Relaxed structures from a DFT study of the etch step *ReF3 + *F → ReF4(g) (the Re is an adatom, and takes F from the terrace) on Re(0001) with 3.8 F per nm² on its terrace

They can include metastable forms and reference structures, such as a clean host or a free molecule. Learned potentials proposed many of the starting structures, and made any amorphous part.

A slab (F7Re65), relaxed in r2SCAN+rVV10 with the first 32 atoms held:
72
Lattice="11.006 0 0 -5.503 9.5315 0 0 0 22.5" pbc="T T F"
Re 0 1.589 6
Re 2.752 1.589 6
Re 5.503 1.589 6
Re 8.255 1.589 6
Re -1.376 3.971 6
Re 1.376 3.971 6
Re 4.127 3.971 6
Re 6.879 3.971 6
Re -2.752 6.354 6
Re 0 6.354 6
Re 2.752 6.354 6
Re 5.503 6.354 6
Re -4.127 8.737 6
Re -1.376 8.737 6
Re 1.376 8.737 6
Re 4.127 8.737 6
Re 1.376 0.794 8.226
Re 4.127 0.794 8.226
Re 6.879 0.794 8.226
Re 9.63 0.794 8.226
Re 0 3.177 8.226
Re 2.752 3.177 8.226
Re 5.503 3.177 8.226
Re 8.255 3.177 8.226
Re -1.376 5.56 8.226
Re 1.376 5.56 8.226
Re 4.127 5.56 8.226
Re 6.879 5.56 8.226
Re -2.752 7.943 8.226
Re 0 7.943 8.226
Re 2.752 7.943 8.226
Re 5.503 7.943 8.226
Re 4.138 8.729 10.425
Re 0.012 1.584 10.488
Re 2.758 1.578 10.545
Re 8.247 1.603 10.504
Re -1.379 3.969 10.518
Re 1.387 3.958 10.455
Re 4.135 3.978 10.517
Re -2.766 6.347 10.51
Re 0 6.371 10.519
Re -4.128 8.737 10.502
Re -1.362 8.731 10.521
Re 1.365 8.733 10.54
Re 5.497 1.59 10.554
Re 6.872 3.977 10.573
Re 2.751 6.358 10.561
Re 5.498 6.359 10.563
Re 9.64 0.826 12.541
Re -2.708 7.932 12.545
Re 4.159 0.727 12.644
Re 1.312 0.751 12.616
Re 6.935 0.777 12.608
Re -0.066 3.148 12.588
Re 2.715 3.223 12.589
Re 5.447 3.225 12.645
Re 8.289 3.168 12.642
Re 4.039 5.54 12.631
Re -1.379 5.578 12.578
Re 1.295 5.423 12.672
Re 6.901 5.65 12.701
Re 0.017 7.918 12.701
Re 5.548 7.995 12.659
Re 2.846 8.07 12.69
F 2.7 1.602 14.065
F 5.539 1.561 14.133
F 6.898 3.991 14.14
F 6.097 6.841 14.316
Re 2.044 6.761 14.543
F 3.732 5.726 14.794
F 0.367 7.796 14.865
F 2.102 6.739 16.43

A slab (F7Re65), relaxed in r2SCAN+rVV10 with the first 32 atoms held:
72
Lattice="11.006 0 0 -5.503 9.5315 0 0 0 22.5" pbc="T T F"
Re 0 1.589 6
Re 2.752 1.589 6
Re 5.503 1.589 6
Re 8.255 1.589 6
Re -1.376 3.971 6
Re 1.376 3.971 6
Re 4.127 3.971 6
Re 6.879 3.971 6
Re -2.752 6.354 6
Re 0 6.354 6
Re 2.752 6.354 6
Re 5.503 6.354 6
Re -4.127 8.737 6
Re -1.376 8.737 6
Re 1.376 8.737 6
Re 4.127 8.737 6
Re 1.376 0.794 8.226
Re 4.127 0.794 8.226
Re 6.879 0.794 8.226
Re 9.63 0.794 8.226
Re 0 3.177 8.226
Re 2.752 3.177 8.226
Re 5.503 3.177 8.226
Re 8.255 3.177 8.226
Re -1.376 5.56 8.226
Re 1.376 5.56 8.226
Re 4.127 5.56 8.226
Re 6.879 5.56 8.226
Re -2.752 7.943 8.226
Re 0 7.943 8.226
Re 2.752 7.943 8.226
Re 5.503 7.943 8.226
Re 1.389 3.959 10.446
Re 4.138 8.731 10.398
Re 0.011 1.586 10.472
Re 2.749 1.569 10.516
Re 5.504 1.594 10.549
Re 8.255 1.6 10.516
Re -1.382 3.97 10.51
Re 4.138 3.981 10.503
Re -2.767 6.351 10.512
Re 0.004 6.368 10.527
Re 5.499 6.351 10.545
Re -1.369 8.719 10.515
Re 1.359 8.741 10.546
Re 6.872 3.97 10.577
Re 2.749 6.353 10.568
Re -4.144 8.756 10.554
Re 9.691 0.803 12.544
Re 4.144 0.77 12.565
Re 6.959 0.768 12.629
Re -0.036 3.114 12.576
Re 2.716 3.162 12.553
Re 8.323 3.174 12.634
Re 4.038 5.55 12.635
Re -1.392 5.591 12.569
Re 5.496 7.906 12.645
Re -2.717 7.965 12.585
Re 5.412 3.235 12.662
Re 1.278 5.403 12.695
Re 6.869 5.672 12.691
Re 0.024 7.904 12.696
Re 2.852 8.079 12.68
Re 1.436 0.807 12.753
F 5.54 1.579 14.108
F 6.879 3.993 14.112
F -3.248 9.337 14.348
F 6.271 6.968 14.362
Re 2.054 6.75 14.537
F 3.762 5.753 14.792
F 0.356 7.76 14.854
F 2.09 6.712 16.422

A slab (F7Re65), relaxed in r2SCAN+rVV10 with the first 32 atoms held:
72
Lattice="11.006 0 0 -5.503 9.5315 0 0 0 22.5" pbc="T T F"
Re 0 1.589 6
Re 2.752 1.589 6
Re 5.503 1.589 6
Re 8.255 1.589 6
Re -1.376 3.971 6
Re 1.376 3.971 6
Re 4.127 3.971 6
Re 6.879 3.971 6
Re -2.752 6.354 6
Re 0 6.354 6
Re 2.752 6.354 6
Re 5.503 6.354 6
Re -4.127 8.737 6
Re -1.376 8.737 6
Re 1.376 8.737 6
Re 4.127 8.737 6
Re 1.376 0.794 8.226
Re 4.127 0.794 8.226
Re 6.879 0.794 8.226
Re 9.63 0.794 8.226
Re 0 3.177 8.226
Re 2.752 3.177 8.226
Re 5.503 3.177 8.226
Re 8.255 3.177 8.226
Re -1.376 5.56 8.226
Re 1.376 5.56 8.226
Re 4.127 5.56 8.226
Re 6.879 5.56 8.226
Re -2.752 7.943 8.226
Re 0 7.943 8.226
Re 2.752 7.943 8.226
Re 5.503 7.943 8.226
Re -0.01 6.355 10.43
Re -0.009 1.592 10.508
Re 2.747 1.576 10.455
Re 5.505 1.583 10.512
Re 4.123 3.993 10.517
Re 6.891 3.961 10.507
Re 2.772 6.347 10.542
Re 5.491 6.349 10.515
Re -2.741 6.359 10.507
Re -4.134 8.73 10.504
Re -1.388 8.733 10.531
Re 1.377 8.75 10.514
Re 8.261 1.593 10.573
Re -1.377 3.974 10.563
Re 1.371 3.967 10.557
Re 4.128 8.743 10.553
Re 6.851 5.566 12.531
Re 1.388 0.801 12.559
Re 4.164 0.805 12.611
Re 6.869 0.812 12.621
Re 0.074 3.166 12.641
Re 5.503 3.179 12.562
Re -1.402 5.539 12.642
Re -2.832 7.91 12.633
Re 0.029 7.937 12.594
Re 2.666 7.917 12.612
Re 5.544 7.919 12.612
Re 9.709 0.835 12.66
Re 2.821 3.052 12.674
Re 8.218 3.27 12.722
Re 4.126 5.533 12.712
Re 1.281 5.661 12.663
F -1.389 8.689 14.095
F 4.099 8.676 14.086
F 8.263 1.601 14.156
F -2.108 4.498 14.36
Re 2.086 4.382 14.55
F 0.377 3.381 14.798
F 3.771 5.405 14.869
F 2.041 4.319 16.439

A slab (F7Re65, net moment 1.1 μB), relaxed in r2SCAN+rVV10 with the first 32 atoms held:
72
Lattice="11.006 0 0 -5.503 9.5315 0 0 0 22.5" pbc="T T F"
Re 0 1.589 6
Re 2.752 1.589 6
Re 5.503 1.589 6
Re 8.255 1.589 6
Re -1.376 3.971 6
Re 1.376 3.971 6
Re 4.127 3.971 6
Re 6.879 3.971 6
Re -2.752 6.354 6
Re 0 6.354 6
Re 2.752 6.354 6
Re 5.503 6.354 6
Re -4.127 8.737 6
Re -1.376 8.737 6
Re 1.376 8.737 6
Re 4.127 8.737 6
Re 1.376 0.794 8.226
Re 4.127 0.794 8.226
Re 6.879 0.794 8.226
Re 9.63 0.794 8.226
Re 0 3.177 8.226
Re 2.752 3.177 8.226
Re 5.503 3.177 8.226
Re 8.255 3.177 8.226
Re -1.376 5.56 8.226
Re 1.376 5.56 8.226
Re 4.127 5.56 8.226
Re 6.879 5.56 8.226
Re -2.752 7.943 8.226
Re 0 7.943 8.226
Re 2.752 7.943 8.226
Re 5.503 7.943 8.226
Re -0.003 1.598 10.535
Re 2.75 1.57 10.456
Re 5.507 1.584 10.516
Re -1.374 3.969 10.528
Re 4.13 3.998 10.528
Re 6.887 3.967 10.5
Re 2.765 6.349 10.534
Re -2.753 6.355 10.506
Re 0.008 6.35 10.493
Re 5.495 6.354 10.524
Re -4.131 8.73 10.512
Re -1.383 8.73 10.536
Re 1.379 8.748 10.515
Re 8.261 1.588 10.574
Re 1.373 3.966 10.563
Re 4.127 8.747 10.561
Re 1.383 0.813 12.568
Re 4.137 0.848 12.607
Re 6.847 0.798 12.637
Re 2.781 3.103 12.648
Re 5.502 3.176 12.577
Re 8.241 3.238 12.625
Re -1.401 5.541 12.576
Re 6.879 5.54 12.566
Re 1.332 5.657 12.605
Re -2.831 7.91 12.645
Re 0.033 7.948 12.575
Re 2.697 7.922 12.607
Re 5.558 7.911 12.613
Re 9.7 0.834 12.681
Re 0.009 3.182 12.679
Re 4.152 5.539 12.705
F 8.255 1.63 14.145
F -1.381 8.713 14.076
F 4.117 8.68 14.099
Re 2.241 4.087 14.761
F 1.262 5.8 14.769
F 0.464 3.256 14.988
F 3.841 5.241 14.977
F 2.966 2.832 15.939

A slab (F3Re64), relaxed in r2SCAN+rVV10 with the first 32 atoms held:
67
Lattice="11.006 0 0 -5.503 9.5315 0 0 0 22.5" pbc="T T F"
Re 0 1.589 6
Re 2.752 1.589 6
Re 5.503 1.589 6
Re 8.255 1.589 6
Re -1.376 3.971 6
Re 1.376 3.971 6
Re 4.127 3.971 6
Re 6.879 3.971 6
Re -2.752 6.354 6
Re 0 6.354 6
Re 2.752 6.354 6
Re 5.503 6.354 6
Re -4.127 8.737 6
Re -1.376 8.737 6
Re 1.376 8.737 6
Re 4.127 8.737 6
Re 1.376 0.794 8.226
Re 4.127 0.794 8.226
Re 6.879 0.794 8.226
Re 9.63 0.794 8.226
Re 0 3.177 8.226
Re 2.752 3.177 8.226
Re 5.503 3.177 8.226
Re 8.255 3.177 8.226
Re -1.376 5.56 8.226
Re 1.376 5.56 8.226
Re 4.127 5.56 8.226
Re 6.879 5.56 8.226
Re -2.752 7.943 8.226
Re 0 7.943 8.226
Re 2.752 7.943 8.226
Re 5.503 7.943 8.226
Re -0.004 1.584 10.523
Re 2.752 1.587 10.518
Re 5.501 1.585 10.522
Re -1.382 3.975 10.519
Re 1.372 3.969 10.511
Re 4.126 3.977 10.519
Re 6.88 3.967 10.511
Re -2.749 6.359 10.513
Re -0.004 6.356 10.513
Re 2.754 6.356 10.52
Re 5.497 6.356 10.512
Re -4.127 8.734 10.52
Re 1.374 8.738 10.533
Re 8.257 1.586 10.567
Re -1.382 8.734 10.554
Re 4.126 8.741 10.566
Re 1.372 0.823 12.596
Re 4.133 0.845 12.624
Re 6.837 0.795 12.631
Re 0.029 3.195 12.599
Re 2.739 3.169 12.605
Re 5.484 3.189 12.6
Re 8.237 3.239 12.632
Re -1.377 5.527 12.599
Re 4.136 5.534 12.615
Re 1.369 5.567 12.586
Re 6.883 5.555 12.569
Re -2.823 7.908 12.643
Re 0.059 7.91 12.624
Re 2.685 7.888 12.643
Re 5.56 7.91 12.617
Re 9.691 0.827 12.672
F 8.245 1.623 14.142
F -1.381 8.694 14.092
F 4.129 8.663 14.111

A slab (F7Re65), relaxed in r2SCAN+rVV10 with the first 32 atoms held:
72
Lattice="11.006 0 0 -5.503 9.5315 0 0 0 22.5" pbc="T T F"
Re 0 1.589 6
Re 2.752 1.589 6
Re 5.503 1.589 6
Re 8.255 1.589 6
Re -1.376 3.971 6
Re 1.376 3.971 6
Re 4.127 3.971 6
Re 6.879 3.971 6
Re -2.752 6.354 6
Re 0 6.354 6
Re 2.752 6.354 6
Re 5.503 6.354 6
Re -4.127 8.737 6
Re -1.376 8.737 6
Re 1.376 8.737 6
Re 4.127 8.737 6
Re 1.376 0.794 8.226
Re 4.127 0.794 8.226
Re 6.879 0.794 8.226
Re 9.63 0.794 8.226
Re 0 3.177 8.226
Re 2.752 3.177 8.226
Re 5.503 3.177 8.226
Re 8.255 3.177 8.226
Re -1.376 5.56 8.226
Re 1.376 5.56 8.226
Re 4.127 5.56 8.226
Re 6.879 5.56 8.226
Re -2.752 7.943 8.226
Re 0 7.943 8.226
Re 2.752 7.943 8.226
Re 5.503 7.943 8.226
Re -0.011 1.589 10.512
Re 2.759 1.592 10.51
Re 5.495 1.594 10.543
Re 8.261 1.585 10.522
Re 1.377 3.966 10.497
Re 4.13 3.97 10.51
Re 6.883 3.972 10.526
Re -0.01 6.35 10.525
Re 2.754 6.354 10.496
Re 5.506 6.362 10.522
Re -4.137 8.726 10.509
Re -1.378 8.743 10.501
Re 1.371 8.744 10.487
Re -1.376 3.979 10.567
Re -2.746 6.348 10.562
Re 4.126 8.73 10.595
Re 4.07 0.745 12.645
Re 1.393 0.813 12.551
Re 6.907 0.765 12.565
Re 8.234 3.142 12.619
Re 0.049 3.153 12.605
Re 2.72 3.203 12.593
Re 5.512 3.252 12.628
Re 4.122 5.549 12.567
Re 6.809 5.517 12.624
Re 1.393 5.572 12.581
Re 0.017 7.918 12.583
Re -2.728 8.001 12.585
Re 9.653 0.826 12.674
Re -1.319 5.594 12.697
Re 2.687 7.927 12.748
Re 5.572 7.951 12.684
F 5.473 1.607 14.079
F -1.355 3.934 14.142
F -2.82 6.385 14.106
F 5.673 7.945 14.841
Re 3.731 8.383 14.835
F 9.655 0.791 14.864
F 3.657 6.742 15.719
F 2.262 8.987 15.813

A slab (F7Re65, net moment 1 μB), relaxed in r2SCAN+rVV10 with the first 32 atoms held:
72
Lattice="11.006 0 0 -5.503 9.5315 0 0 0 22.5" pbc="T T F"
Re 0 1.589 6
Re 2.752 1.589 6
Re 5.503 1.589 6
Re 8.255 1.589 6
Re -1.376 3.971 6
Re 1.376 3.971 6
Re 4.127 3.971 6
Re 6.879 3.971 6
Re -2.752 6.354 6
Re 0 6.354 6
Re 2.752 6.354 6
Re 5.503 6.354 6
Re -4.127 8.737 6
Re -1.376 8.737 6
Re 1.376 8.737 6
Re 4.127 8.737 6
Re 1.376 0.794 8.226
Re 4.127 0.794 8.226
Re 6.879 0.794 8.226
Re 9.63 0.794 8.226
Re 0 3.177 8.226
Re 2.752 3.177 8.226
Re 5.503 3.177 8.226
Re 8.255 3.177 8.226
Re -1.376 5.56 8.226
Re 1.376 5.56 8.226
Re 4.127 5.56 8.226
Re 6.879 5.56 8.226
Re -2.752 7.943 8.226
Re 0 7.943 8.226
Re 2.752 7.943 8.226
Re 5.503 7.943 8.226
Re -0.01 1.589 10.511
Re 2.761 1.593 10.51
Re 5.496 1.592 10.545
Re 8.261 1.587 10.523
Re 1.378 3.965 10.498
Re 4.131 3.969 10.509
Re 6.883 3.971 10.526
Re -0.01 6.35 10.524
Re 2.753 6.352 10.496
Re 5.509 6.364 10.522
Re -4.133 8.727 10.507
Re -1.378 8.743 10.503
Re 1.372 8.743 10.492
Re -1.376 3.979 10.567
Re -2.745 6.349 10.563
Re 4.123 8.729 10.594
Re 4.069 0.745 12.646
Re 1.394 0.812 12.552
Re 6.907 0.766 12.574
Re 8.232 3.143 12.619
Re 0.049 3.154 12.605
Re 2.721 3.204 12.594
Re 5.51 3.25 12.628
Re 6.806 5.518 12.625
Re 1.394 5.574 12.584
Re 4.119 5.551 12.567
Re 0.018 7.918 12.583
Re -2.731 8.001 12.589
Re 9.654 0.83 12.665
Re -1.32 5.594 12.692
Re 2.699 7.928 12.74
Re 5.564 7.95 12.668
F 5.468 1.607 14.081
F -1.353 3.936 14.14
F -2.821 6.39 14.105
F 9.673 0.785 14.845
F 5.586 7.949 14.83
Re 3.646 8.398 14.883
F 3.528 6.787 15.822
F 2.193 9.045 15.863

A slab (F7Re65), relaxed in r2SCAN+rVV10 with the first 32 atoms held:
72
Lattice="11.006 0 0 -5.503 9.5315 0 0 0 22.5" pbc="T T F"
Re 0 1.589 6
Re 2.752 1.589 6
Re 5.503 1.589 6
Re 8.255 1.589 6
Re -1.376 3.971 6
Re 1.376 3.971 6
Re 4.127 3.971 6
Re 6.879 3.971 6
Re -2.752 6.354 6
Re 0 6.354 6
Re 2.752 6.354 6
Re 5.503 6.354 6
Re -4.127 8.737 6
Re -1.376 8.737 6
Re 1.376 8.737 6
Re 4.127 8.737 6
Re 1.376 0.794 8.226
Re 4.127 0.794 8.226
Re 6.879 0.794 8.226
Re 9.63 0.794 8.226
Re 0 3.177 8.226
Re 2.752 3.177 8.226
Re 5.503 3.177 8.226
Re 8.255 3.177 8.226
Re -1.376 5.56 8.226
Re 1.376 5.56 8.226
Re 4.127 5.56 8.226
Re 6.879 5.56 8.226
Re -2.752 7.943 8.226
Re 0 7.943 8.226
Re 2.752 7.943 8.226
Re 5.503 7.943 8.226
Re 2.75 1.595 10.525
Re 5.501 1.581 10.484
Re 8.259 1.583 10.524
Re -1.373 3.968 10.494
Re 1.377 3.971 10.519
Re 6.878 3.987 10.508
Re 2.761 6.35 10.509
Re -2.757 6.361 10.507
Re -0.001 6.36 10.507
Re 5.5 6.352 10.524
Re -1.378 8.734 10.512
Re 1.37 8.732 10.535
Re 4.128 8.744 10.526
Re 0.001 1.587 10.566
Re 4.13 3.968 10.586
Re -4.133 8.744 10.557
Re 4.134 0.821 12.564
Re 6.888 0.849 12.612
Re 9.594 0.795 12.636
Re -0.032 3.238 12.612
Re 8.245 3.182 12.585
Re -1.381 5.546 12.564
Re 1.344 5.547 12.573
Re 6.907 5.536 12.597
Re -2.698 7.917 12.609
Re -0.075 7.919 12.642
Re 2.792 7.938 12.588
Re 5.45 7.908 12.618
Re 1.436 0.824 12.664
Re 5.544 3.124 12.733
Re 2.715 3.18 12.671
Re 4.096 5.631 12.656
F 0.009 1.637 14.134
F -4.128 8.676 14.099
F 1.37 8.716 14.078
Re 4.631 3.799 14.823
F 4.019 5.684 14.845
F 2.738 3.196 14.861
F 6.106 4.567 15.678
F 4.841 2.223 15.801

A slab (F7Re65, net moment 1 μB), relaxed in r2SCAN+rVV10 with the first 32 atoms held:
72
Lattice="11.006 0 0 -5.503 9.5315 0 0 0 22.5" pbc="T T F"
Re 0 1.589 6
Re 2.752 1.589 6
Re 5.503 1.589 6
Re 8.255 1.589 6
Re -1.376 3.971 6
Re 1.376 3.971 6
Re 4.127 3.971 6
Re 6.879 3.971 6
Re -2.752 6.354 6
Re 0 6.354 6
Re 2.752 6.354 6
Re 5.503 6.354 6
Re -4.127 8.737 6
Re -1.376 8.737 6
Re 1.376 8.737 6
Re 4.127 8.737 6
Re 1.376 0.794 8.226
Re 4.127 0.794 8.226
Re 6.879 0.794 8.226
Re 9.63 0.794 8.226
Re 0 3.177 8.226
Re 2.752 3.177 8.226
Re 5.503 3.177 8.226
Re 8.255 3.177 8.226
Re -1.376 5.56 8.226
Re 1.376 5.56 8.226
Re 4.127 5.56 8.226
Re 6.879 5.56 8.226
Re -2.752 7.943 8.226
Re 0 7.943 8.226
Re 2.752 7.943 8.226
Re 5.503 7.943 8.226
Re 2.749 1.595 10.526
Re 5.502 1.583 10.488
Re 8.259 1.583 10.523
Re -1.372 3.968 10.496
Re 1.377 3.971 10.518
Re 6.879 3.987 10.508
Re -2.755 6.361 10.506
Re -0.001 6.36 10.508
Re 2.759 6.351 10.509
Re 5.499 6.353 10.523
Re -1.377 8.734 10.514
Re 1.37 8.731 10.537
Re 4.127 8.743 10.527
Re 0.001 1.587 10.565
Re 4.133 3.966 10.586
Re -4.132 8.744 10.557
Re 4.136 0.82 12.569
Re 9.594 0.795 12.635
Re 6.889 0.851 12.61
Re -0.032 3.238 12.613
Re 8.243 3.182 12.586
Re -1.381 5.547 12.565
Re 1.346 5.546 12.575
Re 6.909 5.532 12.597
Re 4.103 5.631 12.645
Re -2.695 7.915 12.61
Re -0.073 7.919 12.644
Re 2.794 7.936 12.593
Re 5.45 7.905 12.619
Re 1.436 0.822 12.661
Re 5.533 3.135 12.725
Re 2.712 3.177 12.662
F 0.007 1.638 14.133
F -4.126 8.676 14.096
F 1.373 8.718 14.078
F 2.74 3.206 14.847
F 4.038 5.635 14.834
Re 4.655 3.75 14.868
F 6.128 4.492 15.754
F 4.856 2.176 15.858

A slab (F7Re65), relaxed in r2SCAN+rVV10 with the first 32 atoms held:
72
Lattice="11.006 0 0 -5.503 9.5315 0 0 0 22.5" pbc="T T F"
Re 0 1.589 6
Re 2.752 1.589 6
Re 5.503 1.589 6
Re 8.255 1.589 6
Re -1.376 3.971 6
Re 1.376 3.971 6
Re 4.127 3.971 6
Re 6.879 3.971 6
Re -2.752 6.354 6
Re 0 6.354 6
Re 2.752 6.354 6
Re 5.503 6.354 6
Re -4.127 8.737 6
Re -1.376 8.737 6
Re 1.376 8.737 6
Re 4.127 8.737 6
Re 1.376 0.794 8.226
Re 4.127 0.794 8.226
Re 6.879 0.794 8.226
Re 9.63 0.794 8.226
Re 0 3.177 8.226
Re 2.752 3.177 8.226
Re 5.503 3.177 8.226
Re 8.255 3.177 8.226
Re -1.376 5.56 8.226
Re 1.376 5.56 8.226
Re 4.127 5.56 8.226
Re 6.879 5.56 8.226
Re -2.752 7.943 8.226
Re 0 7.943 8.226
Re 2.752 7.943 8.226
Re 5.503 7.943 8.226
Re 2.748 1.594 10.524
Re 5.5 1.587 10.484
Re 8.263 1.583 10.52
Re -1.37 3.979 10.496
Re 1.385 3.965 10.513
Re 6.878 3.974 10.486
Re 2.762 6.35 10.513
Re -2.75 6.355 10.509
Re -0.011 6.36 10.543
Re 5.497 6.355 10.523
Re -4.134 8.741 10.523
Re -1.376 8.735 10.508
Re 1.372 8.729 10.496
Re -0.009 1.584 10.569
Re 4.142 3.963 10.595
Re 4.127 8.748 10.569
Re 1.446 0.769 12.64
Re 4.129 0.78 12.564
Re 6.868 0.799 12.568
Re -0.009 3.192 12.584
Re 8.245 3.185 12.568
Re -1.437 5.514 12.634
Re 1.395 5.549 12.572
Re 6.892 5.566 12.565
Re 2.734 7.944 12.583
Re 5.56 7.895 12.639
Re -2.781 7.96 12.581
Re 0.009 8.018 12.633
Re 9.56 0.835 12.72
Re 5.572 3.135 12.746
Re 2.695 3.192 12.68
Re 4.086 5.602 12.679
F 0.034 1.608 14.148
F -0.003 6.357 14.094
F 4.128 8.699 14.148
Re 4.573 3.721 14.827
F 2.657 3.191 14.852
F 4.056 5.64 14.85
F 4.723 2.116 15.764
F 6.035 4.409 15.757

A slab (F7Re65, net moment 0.9 μB), relaxed in r2SCAN+rVV10 with the first 32 atoms held:
72
Lattice="11.006 0 0 -5.503 9.5315 0 0 0 22.5" pbc="T T F"
Re 0 1.589 6
Re 2.752 1.589 6
Re 5.503 1.589 6
Re 8.255 1.589 6
Re -1.376 3.971 6
Re 1.376 3.971 6
Re 4.127 3.971 6
Re 6.879 3.971 6
Re -2.752 6.354 6
Re 0 6.354 6
Re 2.752 6.354 6
Re 5.503 6.354 6
Re -4.127 8.737 6
Re -1.376 8.737 6
Re 1.376 8.737 6
Re 4.127 8.737 6
Re 1.376 0.794 8.226
Re 4.127 0.794 8.226
Re 6.879 0.794 8.226
Re 9.63 0.794 8.226
Re 0 3.177 8.226
Re 2.752 3.177 8.226
Re 5.503 3.177 8.226
Re 8.255 3.177 8.226
Re -1.376 5.56 8.226
Re 1.376 5.56 8.226
Re 4.127 5.56 8.226
Re 6.879 5.56 8.226
Re -2.752 7.943 8.226
Re 0 7.943 8.226
Re 2.752 7.943 8.226
Re 5.503 7.943 8.226
Re 2.746 1.595 10.524
Re 5.501 1.587 10.488
Re 8.264 1.583 10.519
Re -1.37 3.98 10.498
Re 1.383 3.966 10.512
Re 6.879 3.974 10.488
Re -2.749 6.355 10.508
Re -0.011 6.361 10.544
Re 2.76 6.35 10.512
Re 5.495 6.356 10.524
Re -4.133 8.741 10.524
Re -1.375 8.735 10.508
Re 1.372 8.728 10.498
Re -0.009 1.584 10.57
Re 4.145 3.961 10.594
Re 4.126 8.747 10.57
Re 1.449 0.769 12.64
Re 4.131 0.781 12.569
Re 6.866 0.801 12.569
Re -0.008 3.193 12.587
Re 8.243 3.185 12.569
Re -1.437 5.513 12.634
Re 1.395 5.549 12.575
Re 6.892 5.564 12.569
Re 2.734 7.942 12.587
Re 5.562 7.893 12.639
Re -2.778 7.958 12.581
Re 0.01 8.02 12.634
Re 9.561 0.835 12.713
Re 5.561 3.143 12.746
Re 2.698 3.19 12.665
Re 4.089 5.6 12.665
F 0.033 1.61 14.145
F -0.006 6.358 14.091
F 4.125 8.698 14.145
F 2.7 3.202 14.838
F 4.077 5.596 14.836
Re 4.629 3.685 14.882
F 4.771 2.09 15.84
F 6.083 4.368 15.833
